Relaxed structures from a DFT study of Ti(C2H5)I3 adsorbed on Al-terminated Al3Ti(110)

They can include metastable forms and reference structures, such as a clean host or a free molecule. Learned potentials proposed many of the starting structures, and made any amorphous part.

A slab (Al66C2H5I3Ti19, net moment 0.3 μB), relaxed in rev-vdW-DF2 with the first 48 atoms held:
95
Lattice="10.842 0 0 -2.7105 12.9145 0 0 0 25" pbc="T T F"
Al 1.355 2.152 6
Al 4.066 2.152 6
Al 6.776 2.152 6
Al 9.487 2.152 6
Al -1.355 6.457 6
Al 1.355 6.457 6
Al 4.066 6.457 6
Al 6.776 6.457 6
Al -1.355 10.762 6
Al 1.355 10.762 6
Al 4.066 10.762 6
Al 6.776 10.762 6
Al 0 0 7.355
Ti 2.711 0 7.355
Al 5.421 0 7.355
Ti 8.132 0 7.355
Ti 0 4.305 7.355
Al 2.71 4.305 7.355
Ti 5.421 4.305 7.355
Al 8.132 4.305 7.355
Al 0 8.61 7.355
Ti 2.711 8.61 7.355
Al 5.421 8.61 7.355
Ti 8.131 8.61 7.355
Al 1.355 2.152 8.71
Al 4.066 2.152 8.71
Al 6.776 2.152 8.71
Al 9.487 2.152 8.71
Al -1.355 6.457 8.71
Al 1.355 6.457 8.71
Al 4.066 6.457 8.71
Al 6.776 6.457 8.71
Al -1.355 10.762 8.71
Al 1.355 10.762 8.71
Al 4.066 10.762 8.71
Al 6.776 10.762 8.71
Ti 0 0 10.066
Al 2.711 0 10.066
Ti 5.421 0 10.066
Al 8.132 0 10.066
Al 0 4.305 10.066
Ti 2.71 4.305 10.066
Al 5.421 4.305 10.066
Ti 8.132 4.305 10.066
Ti 0 8.61 10.066
Al 2.711 8.61 10.066
Ti 5.421 8.61 10.066
Al 8.131 8.61 10.066
Al 4.065 2.147 11.369
Al 6.774 2.143 11.385
Al 1.361 2.154 11.38
Al 9.484 2.151 11.41
Al 1.356 6.458 11.412
Al 4.066 6.462 11.41
Al 6.774 6.459 11.413
Al 9.485 6.452 11.41
Al -1.35 10.764 11.365
Al 1.353 10.758 11.374
Al 4.07 10.766 11.442
Al 6.782 10.769 11.377
Ti 8.139 0.002 12.839
Ti 0.01 4.289 12.773
Ti 5.419 4.289 12.77
Ti 2.703 8.634 12.783
Ti 8.137 8.621 12.763
Ti 0.002 12.912 12.762
Al 0.016 0.007 12.929
Al 2.703 12.909 12.908
Al 2.715 4.334 12.966
Al 8.138 4.288 12.992
Al -0.002 8.574 12.953
Al 5.412 8.643 13
Al 1.383 2.155 14.022
Al 4.041 2.15 14.024
Al -1.324 10.756 14.006
Al 1.327 10.75 13.999
Al 6.763 2.158 14.081
Al 9.511 2.16 14.142
Al 1.357 6.457 14.071
Al 4.074 6.46 14.065
Al 6.778 6.458 14.069
Al 9.484 6.451 14.071
Al 6.804 10.742 14.068
Al 4.04 10.798 14.239
Ti 5.361 12.799 15.623
H 3.348 8.88 16.338
C 3.932 10.988 16.368
H 2.893 11.322 16.532
H 5.085 9.122 16.613
I 5.926 1.486 16.673
I 7.419 11.146 16.736
I 9.684 1.984 16.844
C 4.087 9.528 16.834
H 4.517 11.605 17.103
H 3.926 9.447 17.921

A slab (Al66C2H5I3Ti19, net moment 0.4 μB), relaxed in rev-vdW-DF2 with the first 48 atoms held:
95
Lattice="10.842 0 0 -2.7105 12.9145 0 0 0 25" pbc="T T F"
Al 1.355 2.152 6
Al 4.066 2.152 6
Al 6.776 2.152 6
Al 9.487 2.152 6
Al -1.355 6.457 6
Al 1.355 6.457 6
Al 4.066 6.457 6
Al 6.776 6.457 6
Al -1.355 10.762 6
Al 1.355 10.762 6
Al 4.066 10.762 6
Al 6.776 10.762 6
Al 0 0 7.355
Ti 2.711 0 7.355
Al 5.421 0 7.355
Ti 8.132 0 7.355
Ti 0 4.305 7.355
Al 2.71 4.305 7.355
Ti 5.421 4.305 7.355
Al 8.132 4.305 7.355
Al 0 8.61 7.355
Ti 2.711 8.61 7.355
Al 5.421 8.61 7.355
Ti 8.131 8.61 7.355
Al 1.355 2.152 8.71
Al 4.066 2.152 8.71
Al 6.776 2.152 8.71
Al 9.487 2.152 8.71
Al -1.355 6.457 8.71
Al 1.355 6.457 8.71
Al 4.066 6.457 8.71
Al 6.776 6.457 8.71
Al -1.355 10.762 8.71
Al 1.355 10.762 8.71
Al 4.066 10.762 8.71
Al 6.776 10.762 8.71
Ti 0 0 10.066
Al 2.711 0 10.066
Ti 5.421 0 10.066
Al 8.132 0 10.066
Al 0 4.305 10.066
Ti 2.71 4.305 10.066
Al 5.421 4.305 10.066
Ti 8.132 4.305 10.066
Ti 0 8.61 10.066
Al 2.711 8.61 10.066
Ti 5.421 8.61 10.066
Al 8.131 8.61 10.066
Al 1.353 2.15 11.362
Al 4.07 2.154 11.447
Al 6.782 2.159 11.372
Al 9.492 2.155 11.364
Al 4.063 6.449 11.39
Al -1.35 6.459 11.378
Al 1.354 6.454 11.371
Al 6.774 6.455 11.407
Al -1.355 10.763 11.412
Al 1.354 10.768 11.413
Al 4.063 10.764 11.412
Al 6.774 10.757 11.411
Ti 2.702 0.022 12.78
Ti 8.135 0.011 12.76
Ti 0 4.304 12.759
Ti 5.427 4.302 12.844
Ti 2.707 8.595 12.774
Ti 8.14 8.593 12.774
Al 2.704 4.296 12.927
Al 8.145 4.312 12.924
Al 5.412 0.032 12.99
Al 0.003 8.641 12.966
Al 5.425 8.588 12.996
Al 8.127 12.876 12.96
Al 1.321 2.143 13.978
Al 9.515 2.149 14.005
Al -1.327 6.46 14.021
Al 1.33 6.458 14.02
Al 6.799 2.132 14.057
Al 4.049 6.459 14.091
Al 6.796 6.464 14.135
Al -1.355 10.762 14.073
Al 1.358 10.773 14.072
Al 4.066 10.762 14.068
Al 6.771 10.754 14.071
Al 4.029 2.165 14.257
Ti 5.369 4.185 15.625
C 3.999 2.276 16.382
H 4.516 1.312 16.542
H 2.081 1.251 16.563
H 1.936 3.031 16.62
I 7.436 2.465 16.719
I 3.283 5.771 16.713
I 7.05 6.232 16.829
C 2.563 2.175 16.92
H 4.553 2.947 17.09
H 2.551 2.139 18.023

A slab (Al66C2H5I3Ti19, net moment 0.4 μB), relaxed in rev-vdW-DF2 with the first 48 atoms held:
95
Lattice="10.842 0 0 -2.7105 12.9145 0 0 0 25" pbc="T T F"
Al 1.355 2.152 6
Al 4.066 2.152 6
Al 6.776 2.152 6
Al 9.487 2.152 6
Al -1.355 6.457 6
Al 1.355 6.457 6
Al 4.066 6.457 6
Al 6.776 6.457 6
Al -1.355 10.762 6
Al 1.355 10.762 6
Al 4.066 10.762 6
Al 6.776 10.762 6
Al 0 0 7.355
Ti 2.711 0 7.355
Al 5.421 0 7.355
Ti 8.132 0 7.355
Ti 0 4.305 7.355
Al 2.71 4.305 7.355
Ti 5.421 4.305 7.355
Al 8.132 4.305 7.355
Al 0 8.61 7.355
Ti 2.711 8.61 7.355
Al 5.421 8.61 7.355
Ti 8.131 8.61 7.355
Al 1.355 2.152 8.71
Al 4.066 2.152 8.71
Al 6.776 2.152 8.71
Al 9.487 2.152 8.71
Al -1.355 6.457 8.71
Al 1.355 6.457 8.71
Al 4.066 6.457 8.71
Al 6.776 6.457 8.71
Al -1.355 10.762 8.71
Al 1.355 10.762 8.71
Al 4.066 10.762 8.71
Al 6.776 10.762 8.71
Ti 0 0 10.066
Al 2.711 0 10.066
Ti 5.421 0 10.066
Al 8.132 0 10.066
Al 0 4.305 10.066
Ti 2.71 4.305 10.066
Al 5.421 4.305 10.066
Ti 8.132 4.305 10.066
Ti 0 8.61 10.066
Al 2.711 8.61 10.066
Ti 5.421 8.61 10.066
Al 8.131 8.61 10.066
Al 4.064 2.145 11.37
Al 6.775 2.14 11.376
Al 1.358 2.155 11.384
Al 9.48 2.152 11.424
Al -1.354 6.454 11.411
Al 1.356 6.458 11.414
Al 4.065 6.462 11.414
Al 6.774 6.458 11.411
Al -1.353 10.767 11.361
Al 1.352 10.757 11.376
Al 4.071 10.766 11.439
Al 6.777 10.773 11.376
Ti 8.127 0.001 12.827
Ti 0.009 4.286 12.78
Ti 5.42 4.292 12.766
Ti 2.707 8.642 12.795
Ti 8.134 8.62 12.761
Ti -0.003 12.912 12.757
Al 0.011 0.006 12.919
Al 5.402 0.003 12.894
Al 2.716 4.333 12.977
Al 8.14 4.286 12.997
Al -0.004 8.575 12.959
Al 5.415 8.643 13.004
Al 4.037 2.142 14.038
Al 1.378 2.151 14.024
Al 6.781 2.153 14.05
Al -1.329 10.764 14.006
Al 1.326 10.754 13.998
Al 9.484 6.45 14.071
Al 1.357 6.459 14.074
Al 4.072 6.466 14.073
Al 6.777 6.459 14.068
Al 6.783 10.761 14.052
Al 9.511 2.137 14.174
Al 4.046 10.817 14.211
Ti 5.28 12.795 15.694
H 4.009 10.026 16.419
C 3.874 11.123 16.436
H 2.793 11.32 16.365
I 5.731 1.621 16.59
I 7.518 11.095 16.658
I 9.568 1.983 16.911
C 4.387 11.648 17.785
H 5.07 12.549 17.756
H 4.974 10.893 18.321
H 3.555 11.996 18.411

A slab (Al66C2H5I3Ti19, net moment 0.6 μB), relaxed in rev-vdW-DF2 with the first 48 atoms held:
95
Lattice="10.842 0 0 -2.7105 12.9145 0 0 0 25" pbc="T T F"
Al 1.355 2.152 6
Al 4.066 2.152 6
Al 6.776 2.152 6
Al 9.487 2.152 6
Al -1.355 6.457 6
Al 1.355 6.457 6
Al 4.066 6.457 6
Al 6.776 6.457 6
Al -1.355 10.762 6
Al 1.355 10.762 6
Al 4.066 10.762 6
Al 6.776 10.762 6
Al 0 0 7.355
Ti 2.711 0 7.355
Al 5.421 0 7.355
Ti 8.132 0 7.355
Ti 0 4.305 7.355
Al 2.71 4.305 7.355
Ti 5.421 4.305 7.355
Al 8.132 4.305 7.355
Al 0 8.61 7.355
Ti 2.711 8.61 7.355
Al 5.421 8.61 7.355
Ti 8.131 8.61 7.355
Al 1.355 2.152 8.71
Al 4.066 2.152 8.71
Al 6.776 2.152 8.71
Al 9.487 2.152 8.71
Al -1.355 6.457 8.71
Al 1.355 6.457 8.71
Al 4.066 6.457 8.71
Al 6.776 6.457 8.71
Al -1.355 10.762 8.71
Al 1.355 10.762 8.71
Al 4.066 10.762 8.71
Al 6.776 10.762 8.71
Ti 0 0 10.066
Al 2.711 0 10.066
Ti 5.421 0 10.066
Al 8.132 0 10.066
Al 0 4.305 10.066
Ti 2.71 4.305 10.066
Al 5.421 4.305 10.066
Ti 8.132 4.305 10.066
Ti 0 8.61 10.066
Al 2.711 8.61 10.066
Ti 5.421 8.61 10.066
Al 8.131 8.61 10.066
Al 1.345 2.142 11.444
Al 4.073 2.139 11.387
Al 6.781 2.149 11.364
Al 9.481 2.156 11.378
Al 1.346 6.467 11.384
Al 4.07 6.47 11.421
Al 6.783 6.457 11.382
Al 9.482 6.464 11.368
Al -1.355 10.763 11.411
Al 1.355 10.763 11.408
Al 4.066 10.763 11.411
Al 6.778 10.763 11.416
Ti -0.006 4.303 12.745
Ti 8.131 -0.001 12.774
Ti 5.421 4.309 12.754
Ti 2.709 8.621 12.753
Ti 8.129 8.61 12.774
Ti -0.002 12.909 12.758
Al 2.707 4.287 12.87
Al 8.129 4.31 12.948
Al 0.011 0.018 13.01
Al -0.001 8.617 12.969
Al 5.415 8.613 12.985
Al 2.708 12.902 12.966
Al 6.784 2.148 14.002
Al 9.464 2.15 13.996
Al 6.78 6.457 14.02
Al 9.469 6.467 14.016
Al 4.045 2.118 14.07
Al 1.399 6.486 14.054
Al 4.065 10.748 14.072
Al -1.359 10.773 14.066
Al 1.352 10.764 14.066
Al 6.778 10.765 14.07
Al 1.349 2.198 14.239
Al 4.059 6.461 14.168
Ti 2.643 4.197 15.598
H 0.536 0.413 16.333
C 1.222 2.494 16.407
H 0.195 2.87 16.535
H 2.278 0.572 16.646
I 0.455 5.889 16.616
I 4.707 2.488 16.746
C 1.295 1.022 16.851
I 4.244 6.274 16.895
H 1.82 3.069 17.166
H 1.099 0.934 17.933

A slab (Al66C2H5I3Ti19, net moment 0.7 μB), relaxed in rev-vdW-DF2 with the first 48 atoms held:
95
Lattice="10.842 0 0 -2.7105 12.9145 0 0 0 25" pbc="T T F"
Al 1.355 2.152 6
Al 4.066 2.152 6
Al 6.776 2.152 6
Al 9.487 2.152 6
Al -1.355 6.457 6
Al 1.355 6.457 6
Al 4.066 6.457 6
Al 6.776 6.457 6
Al -1.355 10.762 6
Al 1.355 10.762 6
Al 4.066 10.762 6
Al 6.776 10.762 6
Al 0 0 7.355
Ti 2.711 0 7.355
Al 5.421 0 7.355
Ti 8.132 0 7.355
Ti 0 4.305 7.355
Al 2.71 4.305 7.355
Ti 5.421 4.305 7.355
Al 8.132 4.305 7.355
Al 0 8.61 7.355
Ti 2.711 8.61 7.355
Al 5.421 8.61 7.355
Ti 8.131 8.61 7.355
Al 1.355 2.152 8.71
Al 4.066 2.152 8.71
Al 6.776 2.152 8.71
Al 9.487 2.152 8.71
Al -1.355 6.457 8.71
Al 1.355 6.457 8.71
Al 4.066 6.457 8.71
Al 6.776 6.457 8.71
Al -1.355 10.762 8.71
Al 1.355 10.762 8.71
Al 4.066 10.762 8.71
Al 6.776 10.762 8.71
Ti 0 0 10.066
Al 2.711 0 10.066
Ti 5.421 0 10.066
Al 8.132 0 10.066
Al 0 4.305 10.066
Ti 2.71 4.305 10.066
Al 5.421 4.305 10.066
Ti 8.132 4.305 10.066
Ti 0 8.61 10.066
Al 2.711 8.61 10.066
Ti 5.421 8.61 10.066
Al 8.131 8.61 10.066
Al 1.352 2.158 11.373
Al 4.056 2.165 11.375
Al 6.781 2.163 11.422
Al 9.494 2.151 11.385
Al -1.354 6.458 11.415
Al 1.355 6.458 11.412
Al 4.066 6.457 11.407
Al 6.777 6.458 11.41
Al 4.073 10.749 11.369
Al -1.363 10.765 11.384
Al 1.349 10.753 11.442
Al 6.778 10.756 11.368
Ti 8.13 0.018 12.759
Ti -0.001 4.304 12.776
Ti 5.422 4.317 12.753
Ti 2.706 8.6 12.757
Ti 8.133 8.608 12.775
Ti 0.002 12.903 12.752
Al 5.423 0.003 12.859
Al 5.419 8.6 12.949
Al -0.001 0.003 12.957
Al 2.711 4.307 12.963
Al 8.127 4.312 12.984
Al 0.01 8.62 13.016
Al 1.338 2.167 14.037
Al 4.126 2.181 14.032
Al 9.496 2.16 14.021
Al 4.008 10.721 14.013
Al 6.792 10.742 14.027
Al -1.369 10.754 14.006
Al 6.775 6.448 14.071
Al -1.354 6.459 14.068
Al 1.354 6.465 14.07
Al 4.065 6.458 14.064
Al 6.777 2.166 14.178
Al 1.364 10.814 14.216
Ti 2.623 12.822 15.615
H 1.393 10.072 16.442
I 2.97 1.627 16.543
C 1.282 11.172 16.462
I 5.116 11.178 16.529
H 0.208 11.406 16.462
I 6.845 2.034 16.933
H 2.564 12.636 17.647
C 1.926 11.701 17.744
H 2.6 10.974 18.21
H 1.166 12.029 18.468
